Relaxed structures from a DFT study of HNEtMe adsorbed on amorphous HfO2 with 6.7 OH per nm²

They can include metastable forms and reference structures, such as a clean host or a free molecule. Learned potentials proposed many of the starting structures, and made any amorphous part.

A slab (C3H23Hf28NO63), relaxed in r2SCAN+rVV10 with the first 49 atoms held:
118
Lattice="11.0452 0 0 -0.3012 10.8186 0 0 0 34" pbc="T T F"
H 3.936 6.808 5
O 4.146 7.473 5.655
H 0.503 1.544 6.021
H 2.618 3.776 6.006
O 1.034 0.885 6.479
O 1.971 3.436 6.627
H 6.892 8.544 6.691
O 1.544 9.102 6.869
O 9.528 8.735 7.066
Hf 3.057 7.979 7.209
H 4.377 10.627 7.22
O 2.018 6.307 7.3
O 4.565 9.685 7.311
O 6.901 8.257 7.61
Hf -0.088 9.996 7.559
O 10.165 4.413 7.75
Hf 2.333 1.742 7.914
O 4.261 1.958 7.916
Hf 1.026 4.792 7.981
H 6.879 6.044 7.958
O 9.872 0.572 8.287
O 6.962 5.309 8.578
O 7.571 2.533 8.751
Hf 8.725 8.243 8.782
O 1.72 0.124 8.932
Hf 5.617 9.168 9.042
O 1.548 3.061 9.13
Hf 8.717 4.309 9.109
O 3.958 7.954 9.117
Hf 5.618 2.347 9.356
O 9.403 6.454 9.389
O 10.53 9.066 9.431
O 5.564 0.263 9.567
Hf 8.797 1.012 9.78
O 7.66 9.826 9.836
O 0.983 5.385 9.872
O 5.046 4.194 9.951
O 6.887 7.56 9.973
O 9.74 2.813 10.215
Hf 6.206 5.764 10.69
O 1.466 8.172 10.661
Hf 0.733 10.249 10.7
Hf -0.152 6.857 10.828
Hf 0.517 3.438 10.92
O 7.726 4.499 10.956
O 4.279 2.079 11.061
O 6.846 1.814 11.203
Hf 3.387 7.977 11.179
O 5.192 9.052 11.168
O 9.966 0.162 11.246
O 0.988 1.48 11.34
O 4.176 6.112 11.334
O 2.793 10.161 11.539
Hf 5.181 0.298 11.637
O 10.295 5.041 11.589
Hf 4.03 3.994 11.775
O 9.397 8.091 11.797
Hf 7.369 8.725 11.768
O 2.085 3.888 12.159
O 6.727 6.899 12.475
Hf 7.483 3.116 12.608
O 5.782 4.246 12.607
O 6.675 10.468 12.554
O 0.45 9.896 12.72
O 0.389 6.867 12.921
Hf 10.776 1.058 12.971
O -0.084 3.155 13.211
O 8.85 1.71 13.253
O 3.011 8.112 13.25
O 4.377 0.195 13.499
Hf 10.225 5.152 13.572
Hf 10.149 8.581 13.741
Hf 2.235 10.076 13.741
O 8.282 4.698 13.79
H 5.821 4.826 13.928
O 7.947 8.76 13.87
O 3.202 5.226 14.015
O 1.544 1.234 14.078
Hf 1.852 3.317 14.143
O 6.566 1.9 14.152
O 3.896 2.882 14.237
Hf 7.944 0.152 14.259
Hf 7.414 6.685 14.371
Hf 1.919 6.806 14.381
O 9.66 10.502 14.358
O 9.455 6.826 14.629
O 0.742 5.036 14.821
O 5.904 5.257 14.857
O 0.98 8.616 14.867
Hf 4.898 1.323 15.056
O 6.043 10.581 15.613
H 9.996 2.618 15.731
O 3.071 10.677 15.693
H 8.324 3.196 15.757
Hf 4.178 4.668 15.771
H 5.903 9.637 15.813
O 6.582 7.616 15.941
O 2.352 3.562 16.239
O 2.949 6.44 16.179
C 9.059 2.597 16.292
N 8.595 1.207 16.388
H 2.445 10.726 16.42
H 6.008 7.095 16.523
H 10.46 0.327 16.645
O 5.012 2.763 16.632
H 1.684 4.15 16.61
H 8.478 9.261 16.591
H 7.694 1.209 16.862
H 3.154 6.89 17.002
C 9.526 0.399 17.206
H 9.243 3.029 17.283
O 4.887 5.486 17.495
C 8.673 9.838 17.498
H 4.801 2.701 17.566
H 5.649 5.09 17.923
H 7.73 9.888 18.048
H 9.735 0.93 18.145
H 9.386 9.272 18.098

A slab (C3H23Hf28NO63), relaxed in r2SCAN+rVV10 with the first 49 atoms held:
118
Lattice="11.0452 0 0 -0.3012 10.8186 0 0 0 34" pbc="T T F"
H 3.936 6.808 5
O 4.146 7.473 5.655
H 0.503 1.544 6.021
H 2.618 3.776 6.006
O 1.034 0.885 6.479
O 1.971 3.436 6.627
H 6.892 8.544 6.691
O 1.544 9.102 6.869
O 9.528 8.735 7.066
Hf 3.057 7.979 7.209
H 4.377 10.627 7.22
O 2.018 6.307 7.3
O 4.565 9.685 7.311
O 6.901 8.257 7.61
Hf -0.088 9.996 7.559
O 10.165 4.413 7.75
Hf 2.333 1.742 7.914
O 4.261 1.958 7.916
Hf 1.026 4.792 7.981
H 6.879 6.044 7.958
O 9.872 0.572 8.287
O 6.962 5.309 8.578
O 7.571 2.533 8.751
Hf 8.725 8.243 8.782
O 1.72 0.124 8.932
Hf 5.617 9.168 9.042
O 1.548 3.061 9.13
Hf 8.717 4.309 9.109
O 3.958 7.954 9.117
Hf 5.618 2.347 9.356
O 9.403 6.454 9.389
O 10.53 9.066 9.431
O 5.564 0.263 9.567
Hf 8.797 1.012 9.78
O 7.66 9.826 9.836
O 0.983 5.385 9.872
O 5.046 4.194 9.951
O 6.887 7.56 9.973
O 9.74 2.813 10.215
Hf 6.206 5.764 10.69
O 1.466 8.172 10.661
Hf 0.733 10.249 10.7
Hf -0.152 6.857 10.828
Hf 0.517 3.438 10.92
O 7.726 4.499 10.956
O 4.279 2.079 11.061
O 6.846 1.814 11.203
Hf 3.387 7.977 11.179
O 5.192 9.052 11.168
O 9.964 0.163 11.246
O 0.989 1.48 11.339
O 4.175 6.112 11.334
O 2.794 10.162 11.539
Hf 5.18 0.299 11.64
O 10.294 5.04 11.589
Hf 4.029 3.994 11.775
O 9.396 8.09 11.795
Hf 7.368 8.724 11.769
O 2.084 3.888 12.16
O 6.727 6.896 12.476
Hf 7.478 3.114 12.611
O 5.78 4.247 12.608
O 6.675 10.468 12.552
O 0.451 9.894 12.717
O 0.388 6.867 12.919
Hf 10.775 1.058 12.966
O -0.086 3.155 13.216
O 3.01 8.112 13.25
O 8.852 1.716 13.27
O 4.377 0.191 13.504
Hf 10.223 5.152 13.571
Hf 10.148 8.578 13.739
Hf 2.234 10.074 13.742
O 8.281 4.692 13.796
H 5.814 4.828 13.935
O 7.942 8.759 13.87
O 3.199 5.225 14.017
O 1.538 1.232 14.083
O 6.554 1.893 14.135
Hf 1.85 3.316 14.146
O 3.891 2.879 14.244
Hf 7.936 0.151 14.261
O 9.663 10.496 14.346
Hf 7.411 6.683 14.373
Hf 1.917 6.806 14.38
O 9.451 6.824 14.627
O 0.738 5.04 14.819
O 5.897 5.261 14.862
O 0.978 8.615 14.866
Hf 4.898 1.321 15.061
H 8.602 3.192 15.643
O 6.061 10.599 15.629
O 3.075 10.669 15.694
Hf 4.168 4.67 15.779
H 5.92 9.658 15.84
O 6.59 7.618 15.949
H 9.801 1.169 16.039
O 2.33 3.578 16.24
O 2.943 6.444 16.181
N 8.819 1.204 16.306
H 2.458 10.709 16.428
C 8.453 2.607 16.55
H 6.015 7.097 16.531
O 4.961 2.765 16.634
H 1.66 4.182 16.581
H 8.331 9.223 16.677
H 7.395 2.666 16.804
H 3.148 6.896 17.003
H 9.966 9.822 17.034
H 9.043 3.035 17.37
C 8.929 9.813 17.377
C 8.69 0.403 17.542
O 4.889 5.493 17.495
H 4.826 2.705 17.582
H 7.627 0.376 17.794
H 5.653 5.107 17.929
H 8.892 9.292 18.335
H 9.213 0.917 18.359

A slab (C3H23Hf28NO63), relaxed in r2SCAN+rVV10 with the first 49 atoms held:
118
Lattice="11.0452 0 0 -0.3012 10.8186 0 0 0 34" pbc="T T F"
H 3.936 6.808 5
O 4.146 7.473 5.655
H 0.503 1.544 6.021
H 2.618 3.776 6.006
O 1.034 0.885 6.479
O 1.971 3.436 6.627
H 6.892 8.544 6.691
O 1.544 9.102 6.869
O 9.528 8.735 7.066
Hf 3.057 7.979 7.209
H 4.377 10.627 7.22
O 2.018 6.307 7.3
O 4.565 9.685 7.311
O 6.901 8.257 7.61
Hf -0.088 9.996 7.559
O 10.165 4.413 7.75
Hf 2.333 1.742 7.914
O 4.261 1.958 7.916
Hf 1.026 4.792 7.981
H 6.879 6.044 7.958
O 9.872 0.572 8.287
O 6.962 5.309 8.578
O 7.571 2.533 8.751
Hf 8.725 8.243 8.782
O 1.72 0.124 8.932
Hf 5.617 9.168 9.042
O 1.548 3.061 9.13
Hf 8.717 4.309 9.109
O 3.958 7.954 9.117
Hf 5.618 2.347 9.356
O 9.403 6.454 9.389
O 10.53 9.066 9.431
O 5.564 0.263 9.567
Hf 8.797 1.012 9.78
O 7.66 9.826 9.836
O 0.983 5.385 9.872
O 5.046 4.194 9.951
O 6.887 7.56 9.973
O 9.74 2.813 10.215
Hf 6.206 5.764 10.69
O 1.466 8.172 10.661
Hf 0.733 10.249 10.7
Hf -0.152 6.857 10.828
Hf 0.517 3.438 10.92
O 7.726 4.499 10.956
O 4.279 2.079 11.061
O 6.846 1.814 11.203
Hf 3.387 7.977 11.179
O 5.192 9.052 11.168
O 9.964 0.162 11.248
O 0.988 1.478 11.338
O 4.177 6.113 11.334
O 2.789 10.159 11.539
Hf 5.187 0.3 11.637
O 10.291 5.042 11.588
Hf 4.031 3.994 11.774
O 9.398 8.092 11.799
Hf 7.372 8.723 11.767
O 2.087 3.89 12.156
O 6.735 6.896 12.477
O 6.679 10.468 12.55
Hf 7.481 3.118 12.611
O 5.783 4.254 12.606
O 0.445 9.895 12.72
O 0.39 6.867 12.92
Hf 10.774 1.058 12.969
O -0.082 3.155 13.198
O 8.848 1.711 13.253
O 3.01 8.11 13.251
O 4.374 0.188 13.494
Hf 10.225 5.154 13.57
Hf 10.148 8.585 13.746
Hf 2.233 10.073 13.738
O 8.289 4.682 13.814
H 5.815 4.844 13.922
O 7.946 8.76 13.871
O 3.2 5.225 14.013
O 1.546 1.232 14.073
O 6.55 1.898 14.13
Hf 1.851 3.315 14.138
O 3.894 2.881 14.232
Hf 7.943 0.148 14.257
Hf 7.418 6.687 14.377
Hf 1.918 6.804 14.38
O 9.659 10.506 14.367
O 9.457 6.826 14.627
O 0.74 5.03 14.818
O 5.896 5.276 14.851
O 0.979 8.615 14.867
Hf 4.892 1.318 15.047
H 9.727 2.792 15.415
O 6.04 10.576 15.592
O 3.07 10.674 15.691
Hf 4.178 4.669 15.768
H 5.904 9.633 15.798
O 6.606 7.624 15.956
H 10.613 1.457 16.166
O 2.354 3.556 16.235
O 2.945 6.436 16.18
N 8.516 1.352 16.324
H 7.748 2.022 16.345
C 9.763 2.131 16.278
H 2.446 10.718 16.42
H 6.028 7.104 16.536
O 5.035 2.768 16.617
H 1.685 4.145 16.604
H 8.404 9.361 16.754
H 3.15 6.882 17.004
H 9.925 10.194 17.126
H 9.897 2.73 17.186
O 4.885 5.484 17.494
C 8.895 10.046 17.451
C 8.436 0.537 17.563
H 4.859 2.707 17.558
H 7.382 0.332 17.748
H 5.649 5.096 17.925
H 8.819 1.13 18.403
H 8.912 9.549 18.423

A slab (C3H23Hf28NO63), relaxed in r2SCAN+rVV10 with the first 49 atoms held:
118
Lattice="11.0452 0 0 -0.3012 10.8186 0 0 0 34" pbc="T T F"
H 3.936 6.808 5
O 4.146 7.473 5.655
H 0.503 1.544 6.021
H 2.618 3.776 6.006
O 1.034 0.885 6.479
O 1.971 3.436 6.627
H 6.892 8.544 6.691
O 1.544 9.102 6.869
O 9.528 8.735 7.066
Hf 3.057 7.979 7.209
H 4.377 10.627 7.22
O 2.018 6.307 7.3
O 4.565 9.685 7.311
O 6.901 8.257 7.61
Hf -0.088 9.996 7.559
O 10.165 4.413 7.75
Hf 2.333 1.742 7.914
O 4.261 1.958 7.916
Hf 1.026 4.792 7.981
H 6.879 6.044 7.958
O 9.872 0.572 8.287
O 6.962 5.309 8.578
O 7.571 2.533 8.751
Hf 8.725 8.243 8.782
O 1.72 0.124 8.932
Hf 5.617 9.168 9.042
O 1.548 3.061 9.13
Hf 8.717 4.309 9.109
O 3.958 7.954 9.117
Hf 5.618 2.347 9.356
O 9.403 6.454 9.389
O 10.53 9.066 9.431
O 5.564 0.263 9.567
Hf 8.797 1.012 9.78
O 7.66 9.826 9.836
O 0.983 5.385 9.872
O 5.046 4.194 9.951
O 6.887 7.56 9.973
O 9.74 2.813 10.215
Hf 6.206 5.764 10.69
O 1.466 8.172 10.661
Hf 0.733 10.249 10.7
Hf -0.152 6.857 10.828
Hf 0.517 3.438 10.92
O 7.726 4.499 10.956
O 4.279 2.079 11.061
O 6.846 1.814 11.203
Hf 3.387 7.977 11.179
O 5.192 9.052 11.168
O 9.966 0.161 11.247
O 0.989 1.479 11.34
O 4.177 6.113 11.334
O 2.791 10.161 11.54
Hf 5.182 0.298 11.636
O 10.292 5.041 11.589
Hf 4.032 3.993 11.776
O 9.399 8.092 11.797
Hf 7.37 8.723 11.766
O 2.087 3.891 12.156
O 6.735 6.897 12.478
O 6.675 10.467 12.545
Hf 7.482 3.118 12.611
O 5.784 4.255 12.607
O 0.449 9.897 12.721
O 0.391 6.866 12.92
Hf 10.777 1.058 12.971
O 8.851 1.709 13.247
O -0.081 3.155 13.204
O 3.012 8.112 13.251
O 4.379 0.188 13.498
Hf 10.226 5.151 13.572
Hf 10.15 8.585 13.743
Hf 2.235 10.075 13.741
O 8.288 4.688 13.809
H 5.817 4.849 13.921
O 7.949 8.762 13.867
O 3.2 5.226 14.013
O 1.547 1.235 14.078
O 6.56 1.901 14.139
Hf 1.853 3.317 14.139
Hf 7.944 0.149 14.249
O 3.898 2.884 14.228
Hf 7.422 6.692 14.377
Hf 1.919 6.806 14.38
O 9.662 10.505 14.37
O 9.46 6.827 14.626
O 0.742 5.032 14.822
O 5.897 5.282 14.851
O 0.981 8.616 14.867
Hf 4.897 1.324 15.048
H 9.08 3.095 15.637
O 6.047 10.586 15.61
O 3.072 10.679 15.693
Hf 4.18 4.672 15.767
H 5.9 9.643 15.808
H 10.447 1.982 15.897
O 6.618 7.627 15.963
O 2.356 3.56 16.236
O 2.95 6.44 16.178
N 8.562 1.194 16.336
C 9.491 2.331 16.296
H 2.445 10.729 16.418
H 6.039 7.108 16.541
O 5.022 2.766 16.625
H 1.686 4.152 16.598
H 7.663 1.531 16.674
H 3.157 6.887 17.002
H 8.127 10.037 17.023
H 9.75 10.712 16.971
C 9.018 0.114 17.243
H 9.668 2.766 17.284
O 4.884 5.483 17.495
H 4.795 2.701 17.555
H 5.646 5.086 17.923
C 8.887 0.45 18.719
H 7.845 0.656 18.977
H 9.489 1.315 19
H 8.916 10.424 19.326

A slab (C3H23Hf28NO63), relaxed in r2SCAN+rVV10 with the first 49 atoms held:
118
Lattice="11.0452 0 0 -0.3012 10.8186 0 0 0 34" pbc="T T F"
H 3.936 6.808 5
O 4.146 7.473 5.655
H 0.503 1.544 6.021
H 2.618 3.776 6.006
O 1.034 0.885 6.479
O 1.971 3.436 6.627
H 6.892 8.544 6.691
O 1.544 9.102 6.869
O 9.528 8.735 7.066
Hf 3.057 7.979 7.209
H 4.377 10.627 7.22
O 2.018 6.307 7.3
O 4.565 9.685 7.311
O 6.901 8.257 7.61
Hf -0.088 9.996 7.559
O 10.165 4.413 7.75
Hf 2.333 1.742 7.914
O 4.261 1.958 7.916
Hf 1.026 4.792 7.981
H 6.879 6.044 7.958
O 9.872 0.572 8.287
O 6.962 5.309 8.578
O 7.571 2.533 8.751
Hf 8.725 8.243 8.782
O 1.72 0.124 8.932
Hf 5.617 9.168 9.042
O 1.548 3.061 9.13
Hf 8.717 4.309 9.109
O 3.958 7.954 9.117
Hf 5.618 2.347 9.356
O 9.403 6.454 9.389
O 10.53 9.066 9.431
O 5.564 0.263 9.567
Hf 8.797 1.012 9.78
O 7.66 9.826 9.836
O 0.983 5.385 9.872
O 5.046 4.194 9.951
O 6.887 7.56 9.973
O 9.74 2.813 10.215
Hf 6.206 5.764 10.69
O 1.466 8.172 10.661
Hf 0.733 10.249 10.7
Hf -0.152 6.857 10.828
Hf 0.517 3.438 10.92
O 7.726 4.499 10.956
O 4.279 2.079 11.061
O 6.846 1.814 11.203
Hf 3.387 7.977 11.179
O 5.192 9.052 11.168
O 9.965 0.169 11.258
O 0.992 1.486 11.344
O 4.181 6.119 11.342
O 2.794 10.184 11.547
Hf 5.147 0.295 11.633
O 10.29 5.043 11.6
Hf 7.388 8.702 11.741
Hf 4.04 3.975 11.81
O 9.413 8.1 11.793
O 2.081 3.947 12.148
O 6.755 6.892 12.468
O 6.696 10.468 12.479
Hf 7.498 3.137 12.579
O 5.811 4.286 12.6
O 0.454 9.914 12.731
O 0.394 6.874 12.924
Hf 10.788 1.066 12.989
O -0.065 3.159 13.212
O 3.012 8.122 13.246
O 8.864 1.736 13.26
O 4.453 0.12 13.53
Hf 10.239 5.158 13.586
O 8.301 4.683 13.84
Hf 10.162 8.61 13.753
O 7.944 8.777 13.834
Hf 2.257 10.096 13.764
H 5.823 4.887 13.906
O 3.889 2.837 14.029
O 3.223 5.242 14.048
Hf 7.902 0.144 14.135
O 1.556 1.235 14.078
O 6.574 1.903 14.081
Hf 1.872 3.328 14.122
Hf 7.431 6.727 14.379
Hf 1.925 6.816 14.378
O 9.623 10.53 14.394
O 9.47 6.849 14.621
O 0.759 5.03 14.829
O 5.906 5.332 14.833
O 0.993 8.638 14.864
Hf 4.899 1.413 15.033
H 7.803 3.603 15.666
O 6.201 10.747 15.675
O 3.099 10.772 15.703
Hf 4.215 4.766 15.818
O 6.636 7.68 15.948
H 6.075 9.826 15.971
O 2.478 3.51 16.19
O 2.917 6.499 16.196
H 2.78 0.064 16.429
H 9.759 2.485 16.435
H 8.336 1.405 16.524
O 5.171 2.944 16.473
H 6.055 7.188 16.55
H 6.14 3.096 16.718
N 7.855 3.44 16.673
H 1.793 4 16.662
C 8.774 2.33 16.902
H 9.349 4.936 16.944
H 7.671 5.492 16.908
H 3.094 6.979 17.008
C 8.325 4.694 17.274
O 4.928 5.671 17.479
H 8.922 2.177 17.971
H 5.544 5.191 18.038
C 8.264 4.679 18.792
H 7.28 4.353 19.138
H 9.005 4.01 19.229
H 8.453 5.679 19.183
